Relaxed surfaces of GeZnSi3O15Ga4 (P21/m)

Miller indices refer to the conventional cell with roughly a = 8.0 Å, b = 5.9 Å, c = 13.7 Å, beta = 119.4°. A slab's termination, or an adsorbate's site, needn't be the most stable one. Unless it was free, the lattice is the bulk crystal's, which may come from another functional.

A (001) slab (8 Ga, 2 Ge, 30 O, 6 Si and 2 Zn atoms), relaxed in r2SCAN:
48
Lattice="5.907 0 0 0 8.0529 0 0 0 25.8159" pbc="T T F"
O 3.082 5.062 7.04
O 5.779 5.062 7.04
Ga 1.477 4.884 7.825
Si 4.43 4.779 7.861
O 4.43 3.131 8.264
O 1.477 3.053 8.377
O 4.43 0.754 9.031
Ga 2.971 2.066 8.97
Ga 5.889 2.066 8.97
O 1.477 6.085 9.24
O 1.477 0.736 9.257
O 4.43 5.572 9.296
Ga 4.43 7.207 9.96
Si 1.477 7.386 10.103
O 3.091 2.673 10.76
O 5.77 2.673 10.76
O 0.103 7.422 11.067
O 2.851 7.422 11.067
Si 4.43 2.685 11.682
Zn 1.477 2.954 11.812
O 4.43 1.148 12.404
O 1.477 1.098 12.626
O 4.43 3.723 12.825
Ge 0 0 12.908
Ge 2.954 0 12.908
O 1.477 4.33 12.991
O 4.43 6.955 13.19
O 1.477 6.905 13.411
Zn 4.43 5.099 14.004
Si 1.477 5.368 14.134
O 3.056 0.631 14.749
O 5.804 0.631 14.749
O 0.137 5.38 15.056
O 2.816 5.38 15.056
Si 4.43 0.667 15.713
Ga 1.477 0.846 15.856
O 1.477 2.481 16.52
O 4.43 1.968 16.576
O 4.43 7.316 16.559
Ga 0.018 5.987 16.846
Ga 2.936 5.987 16.846
O 1.477 7.299 16.785
O 4.43 5 17.439
O 1.477 4.922 17.552
Ga 4.43 3.168 17.991
Si 1.477 3.274 17.955
O 0.128 2.991 18.776
O 2.825 2.991 18.776
